Relaxed structures from a DFT study of the aqueous cleavage of the In-O bond of InF2(H2O)-OIn(OH)2(H2O) (a cluster model of In2O3) by acid hydrolysis with H3O⁺; 3 further explicit waters, hydrolysis

They can include metastable forms and fragments. Learned potentials proposed many of the starting structures.

The reactants' complex (2 F, 15 H, 2 In and 9 O atoms, charge +1, singlet), relaxed in B3LYP-D4 in a continuum of water:
28
pbc="F F F"
O 1.441 1.5 -0.582
In 1.322 0.565 1.283
O 2.401 0.842 2.989
O 2.624 -1.189 0.524
O -0.289 -0.755 0.884
In -1.946 -0.199 -0.367
O -0.947 -1.479 -1.914
F -3.632 0.015 -1.509
F -2.534 1.097 1.18
O -0.266 1.987 2.056
O 1.629 -0.772 -1.996
O -2.959 -2.044 0.49
O -0.994 1.541 -1.382
H 1.99 2.299 -0.594
H 3.189 0.276 2.968
H 2.454 -1.246 -0.448
H 3.579 -1.042 0.624
H -1.345 -1.399 -2.797
H 0.02 -1.236 -2.018
H -0.276 2.065 3.024
H -2.657 -2.277 1.385
H -1.185 1.691 1.784
H 1.641 0.172 -1.683
H 2.096 -0.791 -2.845
H -3.929 -1.995 0.543
H 0.025 -1.647 0.669
H -0.02 1.641 -1.092
H -1.433 2.381 -1.175

The products' complex (2 F, 15 H, 2 In and 9 O atoms, charge +1, singlet), relaxed in B3LYP-D4 in a continuum of water:
28
pbc="F F F"
O 4.252 -0.358 -2.007
In 2.521 0.041 -1.02
O 2.341 1.682 0.208
O 2.454 -1.334 0.693
O 0.691 -0.311 -1.949
In -1.133 0.018 1.524
O -0.758 -1.409 -0.123
F -1.849 1.041 3.144
F 0.669 -0.622 2.361
O -1.335 1.473 -1.792
O -2.311 -1.737 2.339
O -0.191 1.804 0.667
O -2.907 0.545 0.224
H 4.048 -0.83 -2.83
H 2.639 2.492 -0.234
H 2.292 -2.261 0.45
H 1.745 -1.083 1.367
H -1.583 -1.73 -0.522
H -0.202 -1.022 -0.886
H -1.465 2.047 -2.561
H 0.822 1.774 0.534
H -0.596 0.846 -2.015
H -1.932 -2.61 2.137
H -2.437 -1.72 3.303
H -0.564 1.951 -0.235
H 0.797 -0.84 -2.755
H -2.541 0.909 -0.624
H -3.468 1.244 0.6
